Relaxed structures: Pnma Ni2Ge(001) on R-3m MgAl2Se4(0001)

4 cells of Ni2Ge(001) on 6 of MgAl2Se4(0001), with [010] along [1-210]; the film is strained by +2.3% and −0.4% in the plane and −0.7% along its normal. The learned potential PET-MAD placed the film on the substrate, for up to three pairs of terminations. DFT then relaxed up to 6 Å on each side of the interface, with the rest of the substrate held and the rest of the film rigid, and the same atoms of each slab alone.

The interface (24 Al, 32 Ge, 12 Mg, 64 Ni and 48 Se atoms), relaxed in r2SCAN+rVV10:
180
Lattice="3.8742 0 0 0 20.1307 0 0 0 51.2" pbc="T T F"
Se 1.94 1.104 6.754
Se 0.003 4.459 6.754
Se 1.94 7.814 6.754
Se 0.003 11.169 6.754
Se 1.94 14.524 6.754
Se 0.003 17.88 6.754
Al 0.003 2.222 7.814
Al 1.94 5.577 7.814
Al 0.003 8.932 7.814
Al 1.94 12.288 7.814
Al 0.003 15.643 7.814
Al 1.94 18.998 7.814
Se 0.001 2.236 10.097
Se 1.938 5.591 10.097
Se 0.001 8.946 10.097
Se 1.938 12.301 10.097
Se 0.001 15.656 10.097
Se 1.938 19.012 10.097
Mg 1.937 1.118 11.532
Mg 0 4.473 11.532
Mg 1.937 7.829 11.532
Mg 0 11.184 11.532
Mg 1.937 14.539 11.532
Mg 0 17.894 11.532
Se 0 0 12.964
Se 1.937 3.355 12.964
Se 0 6.71 12.964
Se 1.937 10.065 12.964
Se 0 13.421 12.964
Se 1.937 16.776 12.964
Al 0 0 15.249
Al 1.937 3.355 15.249
Al 0 6.71 15.249
Al 1.937 10.065 15.249
Al 0 13.421 15.249
Al 1.937 16.776 15.249
Se 1.937 1.118 16.301
Se 0 4.473 16.301
Se 1.937 7.829 16.301
Se 0 11.184 16.301
Se 1.937 14.539 16.301
Se 0 17.894 16.301
Se 0 0 19.619
Se 1.937 3.355 19.619
Se 0 6.71 19.619
Se 1.937 10.065 19.619
Se 0 13.421 19.619
Se 1.937 16.776 19.619
Al 1.937 1.118 20.671
Al 0 4.473 20.671
Al 1.937 7.829 20.671
Al 0 11.184 20.671
Al 1.937 14.539 20.671
Al 0 17.894 20.671
Se 1.937 1.118 22.956
Se 0 4.473 22.956
Se 1.937 7.829 22.956
Se 0 11.184 22.956
Se 1.937 14.539 22.956
Se 0 17.894 22.956
Mg 0 0 24.388
Mg 1.937 3.355 24.388
Mg 0 6.71 24.388
Mg 1.937 10.065 24.388
Mg 0 13.421 24.388
Mg 1.937 16.776 24.388
Se 3.85 2.228 25.841
Se 1.961 5.6 25.79
Se 3.859 8.946 25.838
Se 1.961 12.293 25.842
Se 3.85 15.665 25.79
Se 1.952 19.011 25.838
Al 3.829 2.225 28.132
Al 2.056 5.599 28.067
Al 3.87 8.93 28.132
Al 1.978 12.291 28.132
Al 3.752 15.664 28.067
Al 1.937 18.995 28.133
Se 1.851 3.406 29.11
Se 0.083 13.471 29.109
Se 0.158 6.676 29.161
Se 1.89 10.04 29.202
Se 1.776 16.741 29.161
Se 0.043 20.106 29.202
Ni 1.026 4.02 31.249
Ni 0.909 14.084 31.248
Ni 1.055 9.216 31.27
Ni 0.881 19.282 31.27
Ni 0.895 6.563 31.506
Ni 1.04 16.628 31.507
Ni 0.947 1.527 31.768
Ni 0.989 11.592 31.767
Ge 2.86 7.836 32.094
Ge 2.95 17.901 32.093
Ge 2.905 2.785 32.187
Ge 2.906 12.85 32.186
Ni 2.913 5.153 32.546
Ni 2.895 15.217 32.546
Ni 2.837 0.114 32.599
Ni 2.974 10.18 32.598
Ni 0.911 8.312 33.473
Ni 0.993 13.478 33.55
Ni 1.024 18.378 33.473
Ni 0.944 3.413 33.55
Ge 0.971 5.739 33.759
Ge 0.963 15.804 33.759
Ge 0.927 0.59 33.877
Ge 1.01 10.656 33.877
Ni 2.89 6.957 34.536
Ni 2.918 17.022 34.536
Ni 2.882 1.925 34.554
Ni 2.929 11.991 34.554
Ni 2.901 4.453 35.091
Ni 2.899 9.473 35.112
Ni 2.909 14.519 35.092
Ni 2.91 19.539 35.113
Ge 0.965 3.168 35.82
Ge 0.967 8.184 35.8
Ge 0.97 13.233 35.82
Ge 0.968 18.249 35.8
Ni 0.968 5.839 36.146
Ni 0.967 15.904 36.146
Ni 0.965 0.827 36.192
Ni 0.97 10.892 36.192
Ni 2.905 2.586 37.014
Ni 2.905 7.619 37.014
Ni 2.905 12.652 37.014
Ni 2.905 17.684 37.014
Ge 2.905 0.264 37.403
Ge 2.905 5.297 37.403
Ge 2.905 10.329 37.403
Ge 2.905 15.362 37.403
Ni 0.967 4.01 38.075
Ni 0.967 9.043 38.075
Ni 0.967 14.076 38.075
Ni 0.967 19.108 38.075
Ni 0.968 1.494 38.681
Ni 0.968 6.527 38.681
Ni 0.968 11.56 38.681
Ni 0.968 16.592 38.681
Ge 2.905 2.78 39.354
Ge 2.905 7.813 39.354
Ge 2.905 12.846 39.354
Ge 2.905 17.878 39.354
Ni 2.904 0.066 39.715
Ni 2.904 5.099 39.715
Ni 2.904 10.132 39.715
Ni 2.904 15.164 39.715
Ni 0.967 3.336 40.607
Ni 0.967 8.369 40.607
Ni 0.967 13.402 40.607
Ni 0.967 18.434 40.607
Ge 0.968 0.653 40.964
Ge 0.968 5.685 40.964
Ge 0.968 10.718 40.964
Ge 0.968 15.751 40.964
Ni 2.906 1.915 41.62
Ni 2.906 6.948 41.62
Ni 2.906 11.98 41.62
Ni 2.906 17.013 41.62
Ni 2.905 4.446 42.134
Ni 2.905 9.479 42.134
Ni 2.905 14.512 42.134
Ni 2.905 19.544 42.134
Ge 0.968 3.318 43.006
Ge 0.968 8.35 43.006
Ge 0.968 13.383 43.006
Ge 0.968 18.416 43.006
Ni 0.968 0.924 43.315
Ni 0.968 5.957 43.315
Ni 0.968 10.989 43.315
Ni 0.968 16.022 43.315
Ni 2.905 2.584 44.012
Ni 2.905 7.617 44.012
Ni 2.905 12.65 44.012
Ni 2.905 17.682 44.012
Ge 2.905 0.136 44.459
Ge 2.905 5.169 44.459
Ge 2.905 10.202 44.459
Ge 2.905 15.234 44.459

The strained slab of Pnma Ni2Ge(001) alone (32 Ge and 64 Ni atoms), relaxed in r2SCAN+rVV10:
96
Lattice="3.8742 0 0 0 20.1307 0 0 0 26.88" pbc="T T F"
Ni 0.968 4.164 6.909
Ni 0.967 9.197 6.908
Ni 0.969 14.229 6.909
Ni 0.968 19.263 6.909
Ni 0.968 1.528 7.247
Ni 0.968 6.561 7.246
Ni 0.968 11.593 7.247
Ni 0.97 16.626 7.246
Ge 2.905 2.835 7.471
Ge 2.905 7.868 7.469
Ge 2.905 12.9 7.471
Ge 2.907 17.933 7.469
Ni 2.905 0.139 8.075
Ni 2.905 5.171 8.075
Ni 2.904 10.203 8.075
Ni 2.907 15.236 8.075
Ni 0.969 3.3 9.086
Ni 0.971 8.332 9.085
Ni 0.966 13.365 9.086
Ni 0.973 18.396 9.085
Ge 0.968 0.626 9.37
Ge 0.969 5.66 9.37
Ge 0.967 10.692 9.37
Ge 0.97 15.726 9.37
Ni 2.906 1.917 10.07
Ni 2.907 6.949 10.07
Ni 2.904 11.982 10.07
Ni 2.909 17.015 10.07
Ni 2.906 4.444 10.611
Ni 2.906 9.476 10.611
Ni 2.905 14.509 10.611
Ni 2.906 19.542 10.61
Ge 0.969 3.141 11.357
Ge 0.969 8.174 11.356
Ge 0.968 13.207 11.357
Ge 0.969 18.239 11.356
Ni 0.969 0.792 11.717
Ni 0.968 5.825 11.717
Ni 0.968 10.858 11.717
Ni 0.968 15.89 11.717
Ni 2.905 2.542 12.546
Ni 2.905 7.575 12.546
Ni 2.905 12.608 12.546
Ni 2.905 17.64 12.546
Ge 2.906 0.22 12.935
Ge 2.906 5.253 12.935
Ge 2.906 10.285 12.935
Ge 2.906 15.318 12.935
Ni 0.968 3.966 13.607
Ni 0.968 8.999 13.607
Ni 0.968 14.032 13.607
Ni 0.968 19.064 13.607
Ni 0.969 1.45 14.213
Ni 0.969 6.483 14.213
Ni 0.969 11.515 14.213
Ni 0.969 16.548 14.213
Ge 2.906 2.736 14.886
Ge 2.906 7.769 14.886
Ge 2.906 12.802 14.886
Ge 2.906 17.834 14.886
Ni 2.905 0.022 15.248
Ni 2.905 5.055 15.248
Ni 2.905 10.087 15.248
Ni 2.905 15.12 15.248
Ni 0.968 3.292 16.14
Ni 0.968 8.325 16.14
Ni 0.968 13.357 16.14
Ni 0.968 18.39 16.14
Ge 0.969 0.609 16.496
Ge 0.969 5.641 16.496
Ge 0.969 10.674 16.496
Ge 0.969 15.707 16.496
Ni 2.907 1.871 17.153
Ni 2.907 6.904 17.153
Ni 2.907 11.936 17.153
Ni 2.907 16.969 17.153
Ni 2.906 4.402 17.666
Ni 2.906 9.435 17.666
Ni 2.906 14.467 17.666
Ni 2.906 19.5 17.666
Ge 0.969 3.273 18.539
Ge 0.969 8.306 18.539
Ge 0.969 13.339 18.539
Ge 0.969 18.372 18.539
Ni 0.969 0.88 18.847
Ni 0.969 5.913 18.847
Ni 0.969 10.945 18.847
Ni 0.969 15.978 18.847
Ni 2.906 2.54 19.545
Ni 2.906 7.573 19.545
Ni 2.906 12.605 19.545
Ni 2.906 17.638 19.545
Ge 2.906 0.092 19.992
Ge 2.906 5.125 19.992
Ge 2.906 10.158 19.992
Ge 2.906 15.19 19.992

The interface (24 Al, 32 Ge, 12 Mg, 64 Ni and 48 Se atoms), relaxed in r2SCAN+rVV10:
180
Lattice="3.8742 0 0 0 20.1307 0 0 0 51.2" pbc="T T F"
Se 1.94 1.104 6.622
Se 0.003 4.459 6.622
Se 1.94 7.814 6.622
Se 0.003 11.169 6.622
Se 1.94 14.524 6.622
Se 0.003 17.88 6.622
Al 0.003 2.222 7.682
Al 1.94 5.577 7.682
Al 0.003 8.932 7.682
Al 1.94 12.288 7.682
Al 0.003 15.643 7.682
Al 1.94 18.998 7.682
Se 0.001 2.236 9.965
Se 1.938 5.591 9.965
Se 0.001 8.946 9.965
Se 1.938 12.301 9.965
Se 0.001 15.656 9.965
Se 1.938 19.012 9.965
Mg 1.937 1.118 11.399
Mg 0 4.473 11.399
Mg 1.937 7.829 11.399
Mg 0 11.184 11.399
Mg 1.937 14.539 11.399
Mg 0 17.894 11.399
Se 0 0 12.832
Se 1.937 3.355 12.832
Se 0 6.71 12.832
Se 1.937 10.065 12.832
Se 0 13.421 12.832
Se 1.937 16.776 12.832
Al 0 0 15.117
Al 1.937 3.355 15.117
Al 0 6.71 15.117
Al 1.937 10.065 15.117
Al 0 13.421 15.117
Al 1.937 16.776 15.117
Se 1.937 1.118 16.169
Se 0 4.473 16.169
Se 1.937 7.829 16.169
Se 0 11.184 16.169
Se 1.937 14.539 16.169
Se 0 17.894 16.169
Se 0 0 19.487
Se 1.937 3.355 19.487
Se 0 6.71 19.487
Se 1.937 10.065 19.487
Se 0 13.421 19.487
Se 1.937 16.776 19.487
Al 1.937 1.118 20.539
Al 0 4.473 20.539
Al 1.937 7.829 20.539
Al 0 11.184 20.539
Al 1.937 14.539 20.539
Al 0 17.894 20.539
Se 1.937 1.118 22.824
Se 0 4.473 22.824
Se 1.937 7.829 22.824
Se 0 11.184 22.824
Se 1.937 14.539 22.824
Se 0 17.894 22.824
Mg 0 0 24.256
Mg 1.937 3.355 24.256
Mg 0 6.71 24.256
Mg 1.937 10.065 24.256
Mg 0 13.421 24.256
Mg 1.937 16.776 24.256
Se 0.02 2.23 25.615
Se 1.919 12.296 25.615
Se 1.947 5.608 25.675
Se 3.866 15.674 25.675
Se 3.842 8.946 25.787
Se 1.972 19.012 25.786
Al 0.138 2.286 27.883
Al 1.814 12.353 27.883
Al 2.038 5.603 27.96
Al 3.789 15.666 27.96
Al 3.839 8.989 28.089
Al 1.988 19.054 28.088
Se 2.078 3.368 28.906
Se 3.748 13.433 28.909
Se 0.108 0.144 29.105
Se 0.108 6.662 29.101
Se 1.846 10.211 29.104
Se 1.845 16.726 29.1
Ni 0.727 0.774 31.479
Ni 0.742 6.014 31.474
Ni 1.258 10.839 31.477
Ni 1.241 16.08 31.473
Ge 0.831 3.238 31.814
Ge 1.156 13.303 31.813
Ge 1.09 8.318 31.896
Ge 0.899 18.385 31.897
Ni 2.787 4.507 32.56
Ni 3.069 9.528 32.624
Ni 3.075 14.572 32.56
Ni 2.793 19.594 32.624
Ni 2.787 2.024 32.898
Ni 3.076 12.089 32.899
Ni 2.866 7.058 33.023
Ni 2.996 17.124 33.021
Ge 0.947 5.72 33.739
Ge 1.043 15.786 33.739
Ge 0.901 0.747 33.757
Ge 1.089 10.812 33.756
Ni 0.928 3.373 34.189
Ni 1.005 8.464 34.238
Ni 1.064 13.438 34.188
Ni 0.985 18.53 34.238
Ni 2.862 0.124 35.006
Ni 2.903 5.129 34.992
Ni 3.004 10.19 35.006
Ni 2.962 15.195 34.992
Ge 2.87 2.778 35.345
Ge 2.996 12.844 35.345
Ge 2.934 7.818 35.364
Ge 2.93 17.882 35.364
Ni 0.993 6.557 36.044
Ni 0.998 16.622 36.044
Ni 0.931 1.53 36.052
Ni 1.062 11.596 36.052
Ni 0.994 4.044 36.665
Ni 0.998 9.079 36.688
Ni 0.999 14.11 36.664
Ni 0.995 19.145 36.689
Ge 2.933 0.278 37.328
Ge 2.933 5.31 37.328
Ge 2.933 10.343 37.328
Ge 2.933 15.376 37.328
Ni 2.934 2.599 37.717
Ni 2.934 7.632 37.717
Ni 2.934 12.665 37.717
Ni 2.934 17.697 37.717
Ni 0.996 0.874 38.547
Ni 0.996 5.907 38.547
Ni 0.996 10.94 38.547
Ni 0.996 15.972 38.547
Ge 0.996 3.196 38.936
Ge 0.996 8.229 38.936
Ge 0.996 13.262 38.936
Ge 0.996 18.294 38.936
Ni 2.933 4.483 39.608
Ni 2.933 9.516 39.608
Ni 2.933 14.548 39.608
Ni 2.933 19.581 39.608
Ni 2.937 1.947 40.151
Ni 2.937 6.98 40.151
Ni 2.937 12.013 40.151
Ni 2.937 17.045 40.151
Ge 1 0.712 40.926
Ge 1 5.745 40.926
Ge 1 10.777 40.926
Ge 1 15.81 40.926
Ni 0.999 3.4 41.243
Ni 0.999 8.433 41.243
Ni 0.999 13.465 41.243
Ni 0.999 18.498 41.243
Ni 2.937 0.134 42.119
Ni 2.937 5.166 42.119
Ni 2.937 10.199 42.119
Ni 2.937 15.232 42.119
Ge 2.936 2.774 42.402
Ge 2.936 7.807 42.402
Ge 2.936 12.84 42.402
Ge 2.936 17.872 42.402
Ni 1 1.518 43.332
Ni 1 6.551 43.332
Ni 1 11.583 43.332
Ni 1 16.616 43.332
Ni 1.002 4.069 43.656
Ni 1.002 9.102 43.656
Ni 1.002 14.135 43.656
Ni 1.002 19.167 43.656
Ge 2.941 0.242 44.514
Ge 2.941 5.275 44.514
Ge 2.941 10.308 44.514
Ge 2.941 15.34 44.514
Ni 2.941 2.688 44.616
Ni 2.941 7.72 44.616
Ni 2.941 12.753 44.616
Ni 2.941 17.786 44.616

The strained slab of Pnma Ni2Ge(001) alone (32 Ge and 64 Ni atoms), relaxed in r2SCAN+rVV10:
96
Lattice="3.8742 0 0 0 20.1307 0 0 0 26.88" pbc="T T F"
Ni 1.004 0.906 6.949
Ni 1.004 5.938 6.949
Ni 1.004 10.971 6.949
Ni 1.004 16.004 6.949
Ge 1.004 3.331 7.06
Ge 1.004 8.364 7.06
Ge 1.004 13.397 7.06
Ge 1.004 18.429 7.06
Ni 2.941 4.562 7.894
Ni 2.941 9.595 7.894
Ni 2.941 14.627 7.894
Ni 2.941 19.66 7.894
Ni 2.941 2.082 8.224
Ni 2.941 7.115 8.224
Ni 2.941 12.148 8.224
Ni 2.941 17.18 8.224
Ge 1.004 0.786 9.16
Ge 1.004 5.819 9.16
Ge 1.004 10.851 9.16
Ge 1.004 15.884 9.16
Ni 1.004 3.428 9.464
Ni 1.004 8.461 9.464
Ni 1.004 13.493 9.464
Ni 1.004 18.526 9.464
Ni 2.941 0.136 10.317
Ni 2.941 5.169 10.317
Ni 2.941 10.202 10.317
Ni 2.941 15.234 10.317
Ge 2.941 2.829 10.655
Ge 2.941 7.862 10.655
Ge 2.941 12.895 10.655
Ge 2.941 17.927 10.655
Ni 1.004 1.598 11.388
Ni 1.004 6.63 11.388
Ni 1.004 11.663 11.388
Ni 1.004 16.696 11.388
Ni 1.003 4.101 11.967
Ni 1.003 9.133 11.967
Ni 1.003 14.166 11.967
Ni 1.003 19.199 11.967
Ge 2.94 0.337 12.64
Ge 2.94 5.37 12.64
Ge 2.94 10.403 12.64
Ge 2.94 15.435 12.64
Ni 2.94 2.659 13.029
Ni 2.94 7.691 13.029
Ni 2.94 12.724 13.029
Ni 2.94 17.757 13.029
Ni 1.002 0.934 13.859
Ni 1.002 5.966 13.859
Ni 1.002 10.999 13.859
Ni 1.002 16.032 13.859
Ge 1.003 3.256 14.248
Ge 1.003 8.289 14.248
Ge 1.003 13.321 14.248
Ge 1.003 18.354 14.248
Ni 2.939 4.543 14.92
Ni 2.939 9.575 14.92
Ni 2.939 14.608 14.92
Ni 2.939 19.641 14.92
Ni 2.943 2.007 15.463
Ni 2.943 7.04 15.463
Ni 2.943 12.072 15.463
Ni 2.943 17.105 15.463
Ge 1.007 0.772 16.238
Ge 1.007 5.804 16.238
Ge 1.007 10.837 16.238
Ge 1.007 15.87 16.238
Ni 1.005 3.46 16.556
Ni 1.005 8.492 16.556
Ni 1.005 13.525 16.556
Ni 1.005 18.558 16.556
Ni 2.943 0.193 17.432
Ni 2.943 5.226 17.432
Ni 2.943 10.259 17.432
Ni 2.943 15.291 17.432
Ge 2.942 2.834 17.714
Ge 2.942 7.867 17.714
Ge 2.942 12.899 17.714
Ge 2.942 17.932 17.714
Ni 1.007 1.578 18.644
Ni 1.007 6.61 18.644
Ni 1.007 11.643 18.644
Ni 1.007 16.676 18.644
Ni 1.009 4.129 18.968
Ni 1.009 9.162 18.968
Ni 1.009 14.194 18.968
Ni 1.009 19.227 18.968
Ge 2.948 0.302 19.827
Ge 2.948 5.334 19.827
Ge 2.948 10.367 19.827
Ge 2.948 15.4 19.827
Ni 2.947 2.747 19.928
Ni 2.947 7.78 19.928
Ni 2.947 12.813 19.928
Ni 2.947 17.845 19.928

The interface (24 Al, 32 Ge, 12 Mg, 64 Ni and 48 Se atoms), relaxed in r2SCAN+rVV10:
180
Lattice="3.8742 0 0 0 20.1307 0 0 0 51.84" pbc="T T F"
Se 1.94 1.104 6.663
Se 0.003 4.459 6.663
Se 1.94 7.814 6.663
Se 0.003 11.169 6.663
Se 1.94 14.524 6.663
Se 0.003 17.88 6.663
Al 0.003 2.222 7.723
Al 1.94 5.577 7.723
Al 0.003 8.932 7.723
Al 1.94 12.288 7.723
Al 0.003 15.643 7.723
Al 1.94 18.998 7.723
Se 0.001 2.236 10.006
Se 1.938 5.591 10.006
Se 0.001 8.946 10.006
Se 1.938 12.301 10.006
Se 0.001 15.656 10.006
Se 1.938 19.012 10.006
Mg 1.937 1.118 11.44
Mg 0 4.473 11.44
Mg 1.937 7.829 11.44
Mg 0 11.184 11.44
Mg 1.937 14.539 11.44
Mg 0 17.894 11.44
Se 0 0 12.873
Se 1.937 3.355 12.873
Se 0 6.71 12.873
Se 1.937 10.065 12.873
Se 0 13.421 12.873
Se 1.937 16.776 12.873
Al 0 0 15.157
Al 1.937 3.355 15.157
Al 0 6.71 15.157
Al 1.937 10.065 15.157
Al 0 13.421 15.157
Al 1.937 16.776 15.157
Se 1.937 1.118 16.209
Se 0 4.473 16.209
Se 1.937 7.829 16.209
Se 0 11.184 16.209
Se 1.937 14.539 16.209
Se 0 17.894 16.209
Se 0 0 19.528
Se 1.937 3.355 19.528
Se 0 6.71 19.528
Se 1.937 10.065 19.528
Se 0 13.421 19.528
Se 1.937 16.776 19.528
Al 1.937 1.118 20.58
Al 0 4.473 20.58
Al 1.937 7.829 20.58
Al 0 11.184 20.58
Al 1.937 14.539 20.58
Al 0 17.894 20.58
Se 1.937 1.118 22.865
Se 0 4.473 22.865
Se 1.937 7.829 22.865
Se 0 11.184 22.865
Se 1.937 14.539 22.865
Se 0 17.894 22.865
Mg 0 0 24.297
Mg 1.937 3.355 24.297
Mg 0 6.71 24.297
Mg 1.937 10.065 24.297
Mg 0 13.421 24.297
Mg 1.937 16.776 24.297
Se 0.001 2.234 25.748
Se 1.937 5.586 25.702
Se 0.003 8.953 25.72
Se 0.003 15.655 25.715
Se 1.938 19.015 25.721
Se 1.939 12.303 25.753
Al 0.009 2.235 28.037
Al 1.939 5.566 27.979
Al 0.01 8.988 28.003
Al 1.948 12.317 28.043
Al 0.018 15.667 27.997
Al 1.947 18.997 28.004
Se 0.001 6.716 28.979
Se 1.956 16.772 29.044
Se 1.946 3.365 29.089
Se 1.95 10.07 29.093
Se 0.012 13.455 29.094
Se 0.008 20.102 29.073
Ge 0.145 1.668 32.138
Ge 0.133 11.493 32.111
Ge 0.129 16.486 32.102
Ge 0.151 6.503 32.172
Ni 0.133 13.92 32.516
Ni 0.147 4.02 32.553
Ni 0.145 8.871 32.592
Ni 0.135 18.82 32.601
Ni 2.082 2.28 33.306
Ni 2.087 7.262 33.315
Ni 2.071 12.273 33.282
Ni 2.068 17.258 33.31
Ge 2.074 19.663 33.534
Ge 2.084 4.614 33.624
Ge 2.082 9.638 33.577
Ge 2.071 14.645 33.55
Ni 0.138 0.695 34.333
Ni 0.144 10.775 34.411
Ni 0.135 15.796 34.419
Ni 0.146 5.769 34.466
Ni 0.139 13.274 34.934
Ni 0.144 3.214 34.953
Ni 0.146 8.261 35.001
Ni 0.138 18.302 34.999
Ge 2.08 1.942 35.614
Ge 2.082 6.993 35.648
Ge 2.078 12.025 35.619
Ge 2.076 17.038 35.637
Ni 2.077 14.678 35.948
Ni 2.076 19.727 35.942
Ni 2.081 4.631 35.985
Ni 2.082 9.676 35.968
Ni 0.143 1.382 36.851
Ni 0.144 6.414 36.89
Ni 0.141 11.46 36.866
Ni 0.141 16.466 36.876
Ge 0.143 4.082 37.217
Ge 0.144 9.138 37.23
Ge 0.141 14.145 37.208
Ge 0.14 19.195 37.221
Ni 2.079 2.808 37.904
Ni 2.079 7.841 37.904
Ni 2.079 12.873 37.904
Ni 2.079 17.906 37.904
Ni 2.079 0.292 38.508
Ni 2.079 5.325 38.508
Ni 2.079 10.357 38.508
Ni 2.079 15.39 38.508
Ge 0.142 1.578 39.181
Ge 0.142 6.611 39.181
Ge 0.142 11.643 39.181
Ge 0.142 16.676 39.181
Ni 0.142 3.9 39.571
Ni 0.142 8.932 39.571
Ni 0.142 13.965 39.571
Ni 0.142 18.998 39.571
Ni 2.078 2.175 40.401
Ni 2.078 7.207 40.401
Ni 2.078 12.24 40.401
Ni 2.078 17.273 40.401
Ge 2.078 4.511 40.764
Ge 2.078 9.543 40.764
Ge 2.078 14.576 40.764
Ge 2.078 19.609 40.764
Ni 0.14 0.776 41.499
Ni 0.14 5.808 41.499
Ni 0.14 10.841 41.499
Ni 0.14 15.874 41.499
Ni 0.141 3.305 42.068
Ni 0.141 8.338 42.068
Ni 0.141 13.37 42.068
Ni 0.141 18.403 42.068
Ge 2.079 2.006 42.736
Ge 2.079 7.039 42.736
Ge 2.079 12.072 42.736
Ge 2.079 17.105 42.736
Ni 2.078 4.717 43.04
Ni 2.078 9.75 43.04
Ni 2.078 14.782 43.04
Ni 2.078 19.815 43.04
Ni 0.142 1.492 44.028
Ni 0.142 6.525 44.028
Ni 0.142 11.557 44.028
Ni 0.142 16.59 44.028
Ge 0.143 4.2 44.655
Ge 0.143 9.233 44.655
Ge 0.143 14.266 44.655
Ge 0.143 19.299 44.655
Ni 2.08 2.914 44.843
Ni 2.08 7.947 44.843
Ni 2.08 12.98 44.843
Ni 2.08 18.012 44.843
Ni 2.079 0.503 45.231
Ni 2.079 5.535 45.231
Ni 2.079 10.568 45.231
Ni 2.079 15.601 45.231

The strained slab of Pnma Ni2Ge(001) alone (32 Ge and 64 Ni atoms), relaxed in r2SCAN+rVV10:
96
Lattice="3.8742 0 0 0 20.1307 0 0 0 26.88" pbc="T T F"
Ge 0.148 1.464 6.859
Ge 0.148 6.488 6.859
Ge 0.148 11.53 6.859
Ge 0.148 16.553 6.859
Ni 0.148 3.847 7.341
Ni 0.148 8.869 7.345
Ni 0.148 13.913 7.341
Ni 0.148 18.934 7.345
Ni 2.085 2.22 8.061
Ni 2.085 7.248 8.062
Ni 2.085 12.285 8.061
Ni 2.085 17.313 8.062
Ge 2.085 4.599 8.333
Ge 2.085 9.63 8.332
Ge 2.085 14.665 8.333
Ge 2.085 19.695 8.331
Ni 0.148 0.721 9.162
Ni 0.148 5.755 9.166
Ni 0.148 10.787 9.161
Ni 0.148 15.821 9.166
Ni 0.148 3.22 9.738
Ni 0.148 8.254 9.742
Ni 0.148 13.286 9.738
Ni 0.148 18.319 9.742
Ge 2.085 1.955 10.39
Ge 2.085 6.987 10.392
Ge 2.085 12.021 10.39
Ge 2.085 17.052 10.392
Ni 2.085 4.633 10.724
Ni 2.085 9.667 10.724
Ni 2.085 14.698 10.724
Ni 2.085 19.733 10.723
Ni 0.148 1.387 11.633
Ni 0.148 6.418 11.635
Ni 0.148 11.453 11.633
Ni 0.148 16.483 11.635
Ge 0.148 4.096 11.984
Ge 0.148 9.13 11.985
Ge 0.148 14.161 11.984
Ge 0.148 19.196 11.985
Ni 2.085 2.811 12.668
Ni 2.085 7.844 12.668
Ni 2.085 12.877 12.668
Ni 2.085 17.909 12.668
Ni 2.084 0.295 13.273
Ni 2.084 5.328 13.273
Ni 2.084 10.36 13.273
Ni 2.084 15.393 13.273
Ge 0.147 1.581 13.945
Ge 0.147 6.614 13.945
Ge 0.147 11.646 13.945
Ge 0.147 16.679 13.945
Ni 0.148 3.903 14.335
Ni 0.148 8.935 14.335
Ni 0.148 13.968 14.335
Ni 0.148 19.001 14.335
Ni 2.084 2.178 15.165
Ni 2.084 7.21 15.165
Ni 2.084 12.243 15.165
Ni 2.084 17.276 15.165
Ge 2.084 4.514 15.529
Ge 2.084 9.546 15.529
Ge 2.084 14.579 15.529
Ge 2.084 19.612 15.529
Ni 0.146 0.779 16.264
Ni 0.146 5.811 16.264
Ni 0.146 10.844 16.264
Ni 0.146 15.877 16.264
Ni 0.147 3.308 16.832
Ni 0.147 8.341 16.832
Ni 0.147 13.373 16.832
Ni 0.147 18.406 16.832
Ge 2.084 2.01 17.5
Ge 2.084 7.042 17.5
Ge 2.084 12.075 17.5
Ge 2.084 17.108 17.5
Ni 2.083 4.72 17.804
Ni 2.083 9.753 17.804
Ni 2.083 14.785 17.804
Ni 2.083 19.818 17.804
Ni 0.148 1.495 18.793
Ni 0.148 6.528 18.793
Ni 0.148 11.561 18.793
Ni 0.148 16.593 18.793
Ge 0.149 4.204 19.419
Ge 0.149 9.236 19.419
Ge 0.149 14.269 19.419
Ge 0.149 19.302 19.419
Ni 2.086 2.917 19.607
Ni 2.086 7.95 19.607
Ni 2.086 12.983 19.607
Ni 2.086 18.015 19.607
Ni 2.085 0.506 19.995
Ni 2.085 5.538 19.995
Ni 2.085 10.571 19.995
Ni 2.085 15.604 19.995
